Relaxed structures: amorphous Ge29Ga15Se56

A learned potential made each cell by melting and quenching, and set its density. DFT then relaxed only the atoms.

A cell of the glass (Ga12Ge23Se45), relaxed in r2SCAN-D3:
80
Lattice="12.9357 0 0 0 12.9357 0 0 0 12.9357" pbc="T T T"
Ga 5.98 7.35 0.244
Se 1.916 10.069 0.293
Se 4.157 0.17 0.481
Se 5.8 9.745 0.491
Ge 1.872 12.548 0.534
Ge 10.676 4.58 0.581
Se 8.165 6.899 1.103
Se 12.904 3.777 1.222
Se 4.332 6.061 1.416
Ge 1.082 6.189 1.652
Ge 7.112 4.864 1.861
Ge 11.946 9.913 2.061
Se 9.304 9.95 2.25
Ge 7.961 11.999 2.321
Se 10.174 0.535 2.371
Se 11.82 7.26 2.414
Se 0.777 0.156 2.619
Se 6.687 1.787 2.813
Se 9.627 4.475 2.83
Ge 8.905 2.282 3.406
Se 3.245 2.866 3.684
Ga 4.586 6.483 3.747
Se 4.259 12.025 3.734
Ge 2.471 0.605 4.199
Se 5.5 8.746 4.172
Se 12.73 10.103 4.464
Se 6.392 5.122 4.607
Ga 5.577 2.844 4.68
Se 12.665 3.659 4.663
Se 2.36 6.391 4.726
Se 9.3 7.672 4.749
Ga 11.746 8.047 4.774
Ge 3.327 9.908 4.978
Se 7.828 11.594 5.252
Ge 1.94 4.154 5.369
Se 11.24 12.86 5.622
Se 9.012 2.577 5.801
Ga 5.661 12.422 5.775
Ga 11.513 2.243 6.212
Ge 10.093 5.659 6.174
Se 1.831 0.118 6.451
Ga 8.995 0.209 6.606
Ge 6.081 8.806 6.606
Se 5.506 1.636 6.701
Se 12.299 6.845 6.858
Ga 8.544 8.527 6.859
Se 4.579 10.657 7.142
Ge 12.359 11.433 7.343
Se 4.895 6.945 7.523
Se 2.65 3.968 7.604
Se 10.08 10.036 7.967
Ga 1.51 1.925 8.078
Se 8.561 6.315 8.068
Se 12.114 2.501 8.546
Ge 11.493 8.234 8.75
Se 8.834 0.409 8.932
Ga 11.218 0.07 9.049
Se 0.591 9.416 9.355
Ge 5.453 7.708 9.69
Se 6.913 9.55 9.724
Se 2.14 0.401 9.967
Ge 9.507 7.375 10.136
Ge 4.407 4.348 10.16
Se 5.799 2.349 10.382
Se 3.598 8.471 10.837
Se 6.295 5.956 11.085
Ge 4.944 10.551 11.126
Ga 3.923 1.496 11.449
Se 11.571 12.535 11.587
Ge 0.537 3.54 11.7
Ge 0.433 9.003 11.697
Ge 0.61 0.966 11.82
Ge 11.205 6.443 11.804
Se 9.639 3.072 11.996
Se 0.763 6.568 11.953
Se 2.981 3.61 12.223
Se 11.056 8.903 12.244
Se 7.819 12.481 12.501
Ga 9.786 0.842 12.819
Ge 8.306 9.938 12.782

A cell of the glass (Ga12Ge23Se44), relaxed in r2SCAN-D3:
79
Lattice="12.8761 0 0 0 12.8761 0 0 0 12.8761" pbc="T T T"
Se 9.902 2.402 0.008
Ge 8.701 8.56 0.005
Ge 10.816 0.156 0.094
Ge 5.411 1.565 0.859
Se 4.173 8.543 0.876
Ge 6.176 10.313 1.061
Se 0 0.34 1.191
Se 7.572 6.452 1.152
Se 3.285 2.273 1.386
Se 9.008 12.065 1.842
Ga 12.636 7.547 2.023
Ge 9.605 9.811 2.006
Se 11.959 9.811 1.954
Se 11.017 5.738 2.266
Ga 5.518 7.051 2.255
Se 7.22 1.878 2.495
Ga 3.159 8.909 3.007
Se 2.089 11.02 3.044
Se 4.531 4.988 3.175
Ga 8.899 6.649 3.184
Se 1.619 7.116 3.56
Ga 6.562 3.851 3.845
Se 8.764 8.884 4.007
Se 10.392 2.277 4.054
Ge 0.088 1.021 4.226
Ga 11.591 4.339 4.204
Se 1.01 3.541 4.255
Se 5.22 8.307 4.338
Se 5.586 11.51 4.348
Ga 6.689 0.675 4.718
Se 8.082 5.286 4.942
Ge 3.288 11.611 4.956
Se 2.676 0.917 5.479
Ge 4.95 6.085 5.526
Ge 11.464 7.979 5.647
Se 5.64 2.579 5.72
Ge 1.249 8.127 5.853
Se 8.663 12.727 5.909
Se 11.554 5.508 6.344
Se 12.074 0.102 6.541
Ga 0.961 4.473 6.499
Se 3.091 9.725 6.496
Ge 10.194 1.848 6.553
Se 2.531 6.326 6.871
Ga 1.24 0.905 7.544
Se 6.748 9.696 7.667
Se 10.679 8.902 7.8
Ga 7.511 11.905 7.945
Ge 6.883 2.834 7.951
Se 1.197 3.12 8.388
Ge 1.32 10.204 8.547
Se 5.708 0.606 8.576
Se 4.753 4.032 8.556
Se 7.822 6.282 8.767
Ge 5.304 6.486 9.005
Se 2.372 12.338 9.048
Ge 8.417 8.741 9.162
Se 10.839 4.37 9.687
Ge 11.927 7.902 9.787
Se 8.842 12.565 9.983
Se 2.815 9.148 10.338
Se 12.242 0.849 10.481
Ge 2.079 6.68 10.552
Se 12.128 10.249 10.674
Ga 6.702 0.472 10.796
Ge 8.794 5.151 10.84
Ga 4.251 3.636 10.916
Ge 11.692 2.966 11.393
Se 4.462 6.021 11.436
Se 10.193 7.129 11.657
Se 6.832 9.367 11.711
Ge 9.975 10.984 11.739
Ge 1.303 0.015 11.833
Ge 2.372 2.336 11.93
Se 6.455 2.712 11.865
Ge 1.261 9.86 12.316
Se 0.73 4.036 12.382
Se 5.263 12.315 12.552
Se 0.809 7.349 12.684

A cell of the glass (Ga12Ge23Se45), relaxed in r2SCAN-D3:
80
Lattice="12.9357 0 0 0 12.9357 0 0 0 12.9357" pbc="T T T"
Se 0.761 4.918 0.373
Se 10.841 12.351 0.478
Se 7.045 3.609 0.566
Se 2.808 7.779 0.618
Ge 3.644 5.415 0.919
Ge 9.213 1.652 1.002
Se 5.006 10.729 1.002
Ga 7.121 11.877 1.28
Se 3.793 1.597 1.649
Se 8.36 9.801 1.808
Se 10.11 6.256 1.863
Se 5.992 6.797 1.942
Ga 12.435 12.828 2.242
Ga 6.034 2.29 2.316
Se 1.362 11.198 2.257
Se 0.283 2.148 2.396
Ga 3.612 12.233 2.392
Ge 12.433 6.888 2.484
Ge 6.02 9.088 2.738
Se 7.44 0.47 3.035
Se 2.716 5.118 3.42
Ga 9.757 10.288 3.753
Se 10.684 12.582 3.943
Ge 3.272 2.755 4.061
Se 9.619 3.138 4.134
Ge 9.997 5.514 4.058
Se 11.719 8.978 4.054
Ga 12.09 3.058 4.215
Ge 4.974 5.983 4.228
Se 5.758 3.476 4.374
Se 2.947 8.38 4.423
Ge 1.737 10.667 4.745
Se 12.312 5.478 4.779
Se 3.976 11.987 4.775
Ge 4.996 9.635 5.215
Se 8.116 6.184 5.312
Ge 12.687 12.548 5.468
Se 8.211 10.099 5.662
Se 12.477 1.961 6.35
Se 8.459 0.782 6.522
Ge 12.24 8.844 6.544
Ga 10.083 2.471 6.56
Ge 8.416 7.941 6.859
Ge 2.209 7.998 6.924
Se 3.102 5.707 7.039
Se 11.661 11.199 7.313
Ga 9.256 11.633 7.304
Se 4.647 2.543 7.976
Se 6.483 7.459 7.996
Se 10.421 7.82 8.071
Se 3.992 9.694 8.085
Se 10.158 4.203 8.171
Ge 5.971 0.523 8.299
Se 1.605 12.882 8.55
Ga 2.498 5.319 9.3
Se 8.109 10.999 9.316
Se 0.72 3.53 9.401
Se 10.897 0.554 9.548
Ge 3.148 11.37 9.49
Se 7.486 2.56 9.676
Ge 9.849 2.643 9.929
Se 1.277 7.312 9.966
Ge 6.533 9.025 10.009
Ge 2.154 1.664 10.119
Ge 9.864 9.466 10.261
Ga 4.35 2.714 10.351
Se 4.958 12.472 10.462
Ge 12.742 9.953 10.646
Se 4.208 5.038 10.926
Ge 3.505 8.306 11.087
Se 8.36 8.044 11.381
Ge 12.117 12.463 11.351
Se 2.289 10.486 11.552
Ga 12.827 3.4 11.717
Ge 6.334 2.09 11.769
Se 10.443 3.584 11.998
Se 7.861 0.205 12.248
Se 0.865 1.154 12.163
Ga 0.777 7.119 12.351
Se 12.022 8.733 12.703

A cell of the glass (Ga12Ge23Se44), relaxed in r2SCAN-D3:
79
Lattice="12.8761 0 0 0 12.8761 0 0 0 12.8761" pbc="T T T"
Se 7.969 12.014 0.407
Se 11.387 0.527 0.59
Se 11.635 3.886 0.557
Se 8.472 5.69 0.643
Se 2.725 7.397 0.676
Se 5.897 2.846 0.883
Ge 5.04 6.599 0.868
Ge 9.01 1.311 1.323
Ge 4.828 0.401 1.415
Se 6.582 8.245 1.664
Ge 10.67 5.837 2.026
Se 3.468 10.808 2.096
Se 2.408 1.279 2.155
Ge 4.813 4.499 2.185
Se 10.024 9.407 2.531
Ga 8.488 11.173 2.629
Ga 11.569 0.066 2.93
Ga 2.731 3.508 3.032
Ge 5.099 9.426 3.039
Se 0.879 5.059 3.135
Se 0.228 11.126 3.292
Se 9.341 0.241 3.812
Se 9.857 4.106 3.787
Se 6.413 4.782 3.9
Ga 1.684 0.013 4.108
Se 6.486 11.078 4.16
Se 3.794 7.968 4.387
Ga 12.039 3.966 4.522
Se 12.597 1.498 4.663
Se 12.299 7.755 4.721
Ge 11.158 9.975 4.717
Se 7.716 7.636 5.287
Se 2.963 3.364 5.449
Ge 1.739 5.829 5.491
Ge 5.237 4.018 5.777
Se 3.304 12.51 5.838
Ga 5.408 7.438 6.099
Se 6.589 2.057 6.188
Ga 7.305 9.867 6.159
Ge 11.199 6.893 6.651
Ge 11.772 12.853 6.739
Se 12.586 4.819 6.763
Ge 2.906 10.084 6.792
Ge 8.734 6.427 7.233
Ge 8.707 3.394 7.293
Se 5.118 5.566 7.516
Se 5.269 9.424 7.525
Se 9.057 10.633 7.509
Se 9.647 0.939 7.624
Ga 2.373 0.551 7.968
Se 0.198 1.603 8.108
Ge 5.951 1.687 8.525
Se 11.762 8.156 8.603
Ge 9.371 8.497 8.577
Se 3.692 2.389 8.722
Se 2.439 11.352 9.133
Se 6.389 12.355 9.079
Se 7.456 3.21 9.476
Se 2.013 6.605 9.468
Ge 10.951 1.294 9.763
Ge 1.135 4.338 9.982
Se 11.258 11.742 10.183
Se 10.059 5.067 10.258
Ga 4.559 11.764 10.478
Se 8.483 8.868 10.779
Ge 0.737 12.341 11.099
Ga 3.155 6.196 11.432
Se 4.873 9.632 11.372
Ge 4.694 3.057 11.489
Ge 12.208 5.31 11.511
Se 5.548 6.017 11.495
Ga 9.574 7.016 11.749
Se 3.767 0.552 12.006
Se 2.429 3.952 12.221
Ge 9.351 3.62 12.308
Se 0.768 10.287 12.313
Se 11.829 7.482 12.407
Ge 10.516 11.039 12.649
Ga 3.028 9.748 12.806

A cell of the glass (Ga12Ge23Se45), relaxed in r2SCAN-D3:
80
Lattice="12.9357 0 0 0 12.9357 0 0 0 12.9357" pbc="T T T"
Se 4.823 4.509 0.332
Se 5.479 10.494 0.468
Ge 0.174 2.34 0.599
Ga 7.296 5.075 0.563
Ge 11.595 9.846 1.062
Ga 4.099 2.336 1.254
Se 6.63 7.283 1.38
Ge 10.026 7.029 1.546
Se 2.752 7.657 1.465
Ge 9.791 2.255 1.596
Se 1.31 12.376 1.553
Se 9.262 9.627 1.706
Se 9.016 12.924 1.687
Ge 4.627 6.261 2.046
Se 8.479 4.073 2.378
Se 5.795 1.196 2.462
Se 2.159 2.906 2.467
Se 11.812 2.709 2.739
Ge 0.444 10.446 2.677
Ge 4.31 11.659 2.771
Se 11.986 7.141 3.08
Ge 2.706 9.52 3.32
Ge 1.101 0.857 3.585
Se 6.125 10.3 4.131
Ge 8.852 10.298 4.134
Se 4.344 5.81 4.316
Ge 6.016 4.026 4.539
Se 11.974 11.184 4.483
Ge 4.788 1.751 4.643
Se 8.412 7.75 4.755
Ga 10.734 7.089 5.048
Se 3.276 12.806 5.009
Se 8.846 0.979 5.17
Se 10.266 4.659 5.529
Se 2.265 8.821 5.605
Se 1.144 5.194 5.898
Ge 6.641 0.745 6.025
Ga 0.217 9.925 6.096
Ge 5.976 11.294 6.341
Se 12.441 1.64 6.387
Ge 12.284 3.997 6.745
Ga 7.585 8.163 7.036
Se 11.614 8.22 7.021
Se 6.286 4.434 7.108
Ge 10.106 0.652 7.293
Ga 8.702 4.749 7.396
Se 8.187 10.485 7.359
Ga 0.505 6.72 7.643
Se 5.309 7.83 7.656
Ge 4.442 10.044 7.908
Se 3.361 0.797 8.072
Ge 6.881 2.205 8.063
Ga 0.973 0.688 8.207
Se 0.333 11.215 8.248
Se 9.193 2.723 8.639
Se 8.925 6.829 8.569
Se 12.028 4.933 8.956
Ga 2.224 9.859 9.084
Se 1.752 7.551 9.412
Se 2.918 4.224 9.704
Se 5.54 11.471 9.673
Ga 7.829 10.747 9.84
Ge 3.812 2.065 10.012
Se 8.987 12.731 10.162
Se 0.063 1.451 10.265
Se 6.119 2.333 10.295
Ge 0.709 3.724 10.404
Ge 7.214 6.864 10.502
Ge 10.951 9.159 10.718
Se 8.464 9.035 11.351
Se 2.359 10.28 11.496
Se 8.597 5.173 11.567
Ga 4.279 11.703 11.767
Se 11.682 11.287 12.068
Se 3.283 1.003 12.154
Se 10.419 2.317 12.263
Ge 4.207 8.556 12.378
Ga 9.843 12.911 12.369
Se 0.374 4.676 12.471
Se 11.83 7.815 12.727

A cell of the glass (Ga12Ge23Se44), relaxed in r2SCAN-D3:
79
Lattice="12.8761 0 0 0 12.8761 0 0 0 12.8761" pbc="T T T"
Se 2.917 2.019 0.315
Ge 2.294 5.655 0.701
Se 8.419 8.355 0.789
Se 5.258 11.463 0.758
Se 7.029 2.291 0.871
Ge 0.73 12.766 1.028
Se 12.824 4.687 1.198
Ge 7.744 10.671 1.32
Se 1.822 8.11 1.488
Ga 12.301 8.692 1.647
Ge 9.134 1.356 1.82
Se 11.727 11.023 2.008
Ge 3.148 2.904 2.601
Se 3.664 5.15 2.776
Se 9.676 3.511 3.121
Se 11.006 7.224 3.062
Se 12.43 1.289 3.19
Se 4.77 1.203 3.287
Ge 8.748 8.458 3.522
Se 5.488 9.313 3.476
Se 8.364 12.646 3.716
Ge 7.339 4.096 3.762
Ga 12.81 11.913 4.049
Ge 1.134 2.855 4.149
Se 2.125 11.085 4.087
Ge 5.35 7.012 4.587
Se 7.844 6.467 4.772
Ge 12.785 7.474 4.834
Ga 3.347 0.044 4.875
Ga 6.702 0.85 4.921
Ge 10.117 2.176 5.26
Ge 0.064 4.936 5.314
Ge 5.944 10.038 5.648
Se 11.244 11.513 5.889
Se 7.635 2.788 5.98
Se 1.994 1.689 6.104
Se 8.235 9.925 6.126
Se 5.223 12.288 6.366
Se 11.22 3.967 6.619
Se 1.786 5.537 6.829
Se 4.614 8.381 6.752
Se 11.382 7.769 6.961
Se 5.028 4.684 7.272
Ge 12.286 9.938 7.412
Ga 2.896 3.61 7.565
Ge 8.432 7.885 7.585
Se 1.709 9.909 7.686
Ge 10.809 0.322 7.951
Se 8.261 12.534 8.118
Se 8.486 5.212 8.655
Ge 6.552 3.842 8.843
Ge 5.992 7.968 8.788
Ge 1.429 11.796 9.273
Ga 7.446 1.597 9.381
Se 11.752 11.217 9.416
Se 2.291 2.417 9.515
Se 5.552 10.314 9.628
Se 9.259 8.883 9.792
Ga 7.941 10.882 9.97
Se 11.988 4.866 10.143
Se 2.012 6.745 10.286
Ge 9.745 4.234 10.412
Se 5.405 0.745 10.479
Ge 4.373 6.849 10.456
Se 9.463 1.93 10.613
Se 5.509 4.634 11.03
Ga 4.03 2.71 11.089
Ge 7.811 7.381 11.476
Se 2.127 10.667 11.579
Ga 4.511 10.089 11.84
Ge 0.635 2.994 11.985
Ga 1.409 8.387 11.95
Se 8.606 11.908 12.04
Se 11.831 8.299 12.14
Se 12.239 0.89 12.206
Ga 11.634 5.877 12.326
Se 9.212 5.38 12.462
Ga 6.581 0.339 12.551
Se 4.848 7.835 12.583
